Relaxed structures: Pnnm RuAs2(010) on P21/c Ca3WO6(001)

2 cells of RuAs2(010) on 1 of Ca3WO6(001), with [100] along [100]; the film is strained by +1.7% and −2.9% in the plane and +0.0% along its normal. The learned potential PET-MAD placed the film on the substrate, for up to three pairs of terminations. DFT then relaxed up to 6 Å on each side of the interface, with the rest of the substrate held and the rest of the film rigid, and the same atoms of each slab alone.

The interface (32 As, 15 Ca, 30 O, 16 Ru and 5 W atoms), relaxed in r2SCAN+rVV10:
98
Lattice="5.5181 0 0 0 5.8114 0 0 0 57.6" pbc="T T F"
O 0.948 4.418 6.766
O 1.636 1.131 7.296
Ca 2.792 3.073 7.335
W 0.288 5.799 7.734
O 4.601 1.487 7.929
O 4.194 4.713 8.041
Ca 3.065 0.414 9.396
O 0.895 5.412 9.405
Ca 5.452 3.156 9.455
O 2.243 2.666 9.64
O 3.798 4.499 10.934
O 4.402 1.844 11.015
W 2.839 2.919 11.45
Ca 0.091 5.791 11.524
O 1.284 3.922 11.871
O 1.936 1.302 12.033
O 3.485 3.217 13.262
Ca 0.178 2.558 13.41
Ca 2.752 5.464 13.507
O 4.964 0.311 13.656
O 0.994 4.208 14.884
O 1.647 1.016 15.046
W 0.073 0 15.45
Ca 2.833 2.906 15.45
O 4.019 4.796 15.855
O 4.671 1.604 16.017
O 0.702 5.5 17.245
Ca 2.913 0.348 17.394
Ca 5.487 3.253 17.49
O 2.18 2.595 17.639
O 3.729 4.51 18.867
O 4.381 1.89 19.03
Ca 0.049 0 19.434
W 2.808 2.906 19.434
O 1.235 3.922 19.838
O 1.887 1.302 20
O 3.432 3.213 21.235
Ca 0.133 2.564 21.366
Ca 2.699 5.472 21.456
O 4.903 0.334 21.607
O 0.97 4.232 22.787
O 1.592 1.06 23.037
Ca 2.801 2.939 23.424
W 0.012 5.807 23.416
O 3.933 4.809 23.765
O 4.629 1.621 24.035
Ca 2.744 0.398 25.083
O 0.62 5.401 25.121
Ca 0.033 3.247 25.533
O 2.204 2.516 25.851
As 2.823 2.452 27.597
As 2.763 5.282 27.687
Ru 4.531 0.98 28.461
Ru 4.547 3.832 28.477
As 0.86 2.415 29.161
As 0.831 5.321 29.255
As 3.638 0.957 30.66
As 3.644 3.879 30.687
Ru 1.844 2.417 31.452
Ru 1.781 5.32 31.509
As 0.006 0.981 32.305
As 0.008 3.849 32.32
As 2.743 2.423 33.743
As 2.743 5.329 33.743
Ru 4.568 0.958 34.57
Ru 4.568 3.864 34.57
As 0.874 2.41 35.395
As 0.874 5.316 35.395
As 3.631 0.958 36.84
As 3.631 3.864 36.84
Ru 1.808 2.409 37.666
Ru 1.808 5.315 37.666
As 5.499 0.964 38.492
As 5.499 3.869 38.492
As 2.743 2.423 39.938
As 2.743 5.329 39.938
Ru 4.568 0.958 40.765
Ru 4.568 3.864 40.765
As 0.874 2.41 41.59
As 0.874 5.316 41.59
As 3.631 0.958 43.034
As 3.631 3.864 43.034
Ru 1.808 2.409 43.861
Ru 1.808 5.315 43.861
As 5.499 0.964 44.687
As 5.499 3.869 44.687
As 2.757 2.415 46.116
As 2.757 5.32 46.116
Ru 4.558 0.96 46.946
Ru 4.558 3.866 46.946
As 0.864 2.414 47.749
As 0.864 5.319 47.749
As 3.602 0.962 49.229
As 3.602 3.867 49.229
Ru 1.731 2.411 49.925
Ru 1.731 5.317 49.925
As 5.488 0.964 50.886
As 5.488 3.87 50.886

The strained slab of Pnnm RuAs2(010) alone (32 As and 16 Ru atoms), relaxed in r2SCAN+rVV10:
48
Lattice="5.5181 0 0 0 5.8114 0 0 0 38.4" pbc="T T F"
As 2.775 2.47 7.496
As 2.775 5.376 7.495
Ru 4.514 1.017 8.509
Ru 4.514 3.923 8.509
As 0.894 2.47 9.167
As 0.894 5.376 9.167
As 3.636 1.017 10.651
As 3.636 3.923 10.651
Ru 1.818 2.471 11.468
Ru 1.818 5.376 11.468
As 0.014 1.017 12.292
As 0.014 3.922 12.292
As 2.752 2.477 13.728
As 2.752 5.382 13.728
Ru 4.576 1.012 14.555
Ru 4.576 3.918 14.555
As 0.882 2.464 15.38
As 0.882 5.37 15.38
As 3.639 1.012 16.825
As 3.639 3.918 16.825
Ru 1.816 2.463 17.651
Ru 1.816 5.369 17.651
As 5.507 1.018 18.477
As 5.507 3.923 18.477
As 2.752 2.477 19.923
As 2.752 5.382 19.923
Ru 4.576 1.012 20.75
Ru 4.576 3.918 20.75
As 0.882 2.464 21.575
As 0.882 5.37 21.575
As 3.639 1.012 23.02
As 3.639 3.918 23.02
Ru 1.816 2.463 23.846
Ru 1.816 5.369 23.846
As 5.507 1.018 24.672
As 5.507 3.923 24.672
As 2.766 2.469 26.101
As 2.766 5.374 26.101
Ru 4.566 1.014 26.931
Ru 4.566 3.92 26.931
As 0.872 2.467 27.734
As 0.872 5.373 27.734
As 3.61 1.016 29.214
As 3.61 3.921 29.214
Ru 1.739 2.465 29.91
Ru 1.739 5.371 29.91
As 5.497 1.018 30.871
As 5.497 3.924 30.871

The interface (32 As, 15 Ca, 30 O, 16 Ru and 5 W atoms), relaxed in r2SCAN+rVV10:
98
Lattice="5.5181 0 0 0 5.8114 0 0 0 57.6" pbc="T T F"
O 0.672 5.48 7.016
O 2.389 2.595 7.338
Ca 2.68 0.311 7.357
Ca 0.253 3.37 7.381
O 3.769 4.553 8.632
O 4.558 1.985 8.815
Ca 0.073 0.022 9.144
W 2.929 2.909 9.138
O 1.299 3.881 9.521
O 2.031 1.234 9.621
O 3.476 3.202 10.967
Ca 0.183 2.562 11.092
Ca 2.757 5.456 11.191
O 4.964 0.319 11.351
O 0.994 4.208 12.568
O 1.647 1.016 12.731
W 0.073 0 13.135
Ca 2.833 2.906 13.135
O 4.019 4.796 13.539
O 4.671 1.604 13.701
O 0.702 5.5 14.93
Ca 2.913 0.348 15.078
Ca 5.487 3.253 15.175
O 2.18 2.595 15.323
O 3.729 4.51 16.552
O 4.381 1.89 16.714
Ca 0.049 0 17.118
W 2.808 2.906 17.118
O 1.235 3.922 17.523
O 1.887 1.302 17.685
O 3.436 3.217 18.913
Ca 0.129 2.558 19.062
Ca 2.703 5.464 19.158
O 4.915 0.311 19.307
O 0.945 4.208 20.535
O 1.588 1.035 20.665
W 0.044 0.013 21.105
Ca 2.758 2.906 21.079
O 3.995 4.767 21.516
O 4.58 1.591 21.619
O 0.687 5.553 22.9
Ca 2.981 0.317 23.088
Ca 5.32 3.282 23.058
O 1.958 2.624 23.305
O 3.888 4.421 24.435
O 4.189 1.8 24.471
W 2.723 2.995 24.956
Ca 0.196 0.191 25.176
O 1.606 4.249 25.745
O 1.864 1.629 25.925
As 3.944 0.075 27.427
As 3.957 3.003 27.43
Ru 2.167 1.533 28.233
Ru 2.145 4.431 28.249
As 0.281 0.081 29.009
As 0.315 2.978 28.996
As 3.008 1.521 30.438
As 3.01 4.44 30.437
Ru 4.848 0.074 31.276
Ru 4.832 2.977 31.252
As 1.133 1.526 32.092
As 1.129 4.427 32.09
As 3.904 0.076 33.525
As 3.904 2.982 33.525
Ru 2.08 1.517 34.353
Ru 2.08 4.423 34.353
As 0.256 0.063 35.177
As 0.256 2.969 35.177
As 3.017 1.517 36.622
As 3.017 4.422 36.622
Ru 4.84 0.062 37.448
Ru 4.84 2.968 37.448
As 1.149 1.522 38.274
As 1.149 4.428 38.274
As 3.904 0.076 39.72
As 3.904 2.982 39.72
Ru 2.08 1.517 40.547
Ru 2.08 4.423 40.547
As 0.256 0.063 41.372
As 0.256 2.969 41.372
As 3.017 1.517 42.817
As 3.017 4.422 42.817
Ru 4.84 0.062 43.643
Ru 4.84 2.968 43.643
As 1.149 1.522 44.469
As 1.149 4.428 44.469
As 3.89 0.068 45.898
As 3.89 2.973 45.898
Ru 2.09 1.519 46.728
Ru 2.09 4.424 46.728
As 0.265 0.067 47.531
As 0.265 2.972 47.531
As 3.046 1.52 49.011
As 3.046 4.426 49.011
Ru 4.917 0.064 49.707
Ru 4.917 2.97 49.707
As 1.159 1.523 50.668
As 1.159 4.428 50.668
